Relaxed structures from a DFT study of Ni at the coincidence interface of Cu(111) with N-terminated TiN(111)

They can include metastable forms and reference structures, such as a clean host or a free molecule. Learned potentials proposed many of the starting structures, and made any amorphous part.

A slab (Cu83N36NiTi27), relaxed in r2SCAN with the first 30 atoms held:
147
Lattice="7.5849 4.3791 0 -7.5849 4.3791 0 0 0 34.14" pbc="T T F"
Ti -0.851 1.46 12.562
Ti -3.37 2.925 12.562
Ti 1.687 2.925 12.562
Ti -5.908 4.39 12.562
Ti -0.851 4.39 12.562
Ti 4.206 4.39 12.562
Ti -3.38 5.839 12.562
Ti 1.677 5.839 12.562
Ti -0.842 7.304 12.562
N -5.062 2.925 13.506
N -0.005 2.925 13.506
N 5.052 2.925 13.506
N -0.005 0.006 13.638
N -2.534 1.465 13.649
N 2.523 1.465 13.649
N -2.534 4.385 13.638
N 2.523 4.385 13.638
N -0.005 5.844 13.649
Cu -1.256 0.756 15.253
Cu -2.558 2.927 15.253
Cu 2.499 2.927 15.253
Cu -6.316 5.093 15.253
Cu -3.784 5.134 15.253
Cu -1.259 5.093 15.253
Cu 1.273 5.135 15.253
Cu 3.798 5.093 15.253
Cu -0.029 7.306 15.253
Cu -5.062 2.925 15.401
Cu -0.005 2.925 15.401
Cu 5.052 2.925 15.401
N -0.005 0.006 6.501
N -2.534 1.466 6.501
N 2.523 1.466 6.501
N -5.062 2.925 6.501
N -0.005 2.925 6.502
N 5.051 2.925 6.501
N -2.534 4.385 6.501
N 2.523 4.385 6.501
N -0.005 5.845 6.501
Ti 0.837 1.466 7.309
Ti -1.691 2.925 7.309
Ti 3.366 2.925 7.309
Ti -4.219 4.385 7.309
Ti 0.837 4.385 7.309
Ti 5.894 4.385 7.309
Ti -1.691 5.845 7.309
Ti 3.366 5.845 7.309
Ti 0.837 7.305 7.309
N -0.848 1.465 8.846
N -3.376 2.925 8.846
N 1.681 2.925 8.846
N -5.905 4.385 8.846
N -0.848 4.386 8.846
N 4.208 4.386 8.846
N -3.377 5.844 8.846
N 1.68 5.844 8.846
N -0.847 7.304 8.846
Ti -0.005 0.005 9.991
Ti -2.533 1.465 9.992
Ti 2.524 1.465 9.992
Ti -5.061 2.924 9.993
Ti -0.005 2.924 9.993
Ti 5.052 2.924 9.993
Ti -2.533 4.384 9.992
Ti 2.524 4.384 9.991
Ti -0.005 5.844 9.992
N 0.838 1.465 11.236
N -1.69 2.924 11.236
N 3.366 2.925 11.236
N -4.219 4.384 11.236
N 0.838 4.384 11.236
N 5.894 4.384 11.236
N -1.69 5.844 11.236
N 3.366 5.844 11.236
N 0.838 7.304 11.236
Cu -0.006 0.005 17.307
Cu -2.534 4.384 17.308
Cu 2.523 4.384 17.307
Cu -1.282 2.196 17.353
Cu 1.264 2.184 17.353
Cu 3.774 2.195 17.353
Cu -5.055 4.395 17.353
Cu 0.002 4.395 17.353
Cu 5.058 4.395 17.353
Cu -1.264 6.563 17.354
Cu 1.246 6.575 17.353
Cu 3.793 6.563 17.354
Cu -2.534 1.465 19.423
Cu -0.007 1.46 19.408
Cu 2.522 1.464 19.422
Cu -6.33 3.657 19.408
Cu -3.793 3.655 19.408
Cu -1.274 3.658 19.408
Cu 1.262 3.656 19.407
Cu 3.784 3.658 19.407
Cu 6.32 3.656 19.408
Cu -2.536 5.839 19.408
Cu -0.007 5.844 19.423
Cu 2.521 5.839 19.408
Cu -1.267 0.736 21.481
Cu 1.259 0.734 21.479
Cu -5.06 2.925 21.472
Cu -2.532 2.926 21.481
Cu -0.005 2.926 21.47
Cu 2.524 2.926 21.475
Cu 5.054 2.926 21.47
Cu -3.796 5.113 21.478
Cu -1.27 5.115 21.481
Cu 1.26 5.115 21.478
Cu 3.788 5.115 21.479
Cu -0.004 7.305 21.482
Cu -0.003 0.007 23.547
Cu -3.795 2.196 23.545
Cu -1.266 2.197 23.545
Cu 1.259 2.196 23.535
Cu 3.792 2.196 23.535
Cu -5.059 4.385 23.544
Cu -2.531 4.386 23.547
Cu -0.003 4.386 23.544
Cu 2.525 4.387 23.536
Cu 5.054 4.386 23.544
Cu -1.268 6.577 23.545
Cu 1.262 6.576 23.545
Cu -2.532 1.466 25.606
Cu -0.001 1.467 25.604
Cu 2.526 1.47 25.593
Cu -6.322 3.658 25.607
Cu -3.795 3.658 25.607
Cu -1.265 3.656 25.607
Cu 1.265 3.655 25.594
Cu 3.788 3.655 25.594
Cu 6.317 3.656 25.607
Cu -2.531 5.846 25.604
Cu -0.001 5.845 25.606
Cu 2.526 5.845 25.604
Cu -1.265 0.738 27.645
Cu 1.27 0.75 27.645
Cu -2.533 2.925 27.642
Cu 0.014 2.927 27.646
Ni 2.523 2.925 27.566
Cu 5.034 2.928 27.645
Cu -3.808 5.129 27.645
Cu -1.272 5.117 27.645
Cu 1.266 5.098 27.645
Cu 3.781 5.098 27.645
Cu -0.005 7.305 27.642
Cu 2.524 7.3 27.645
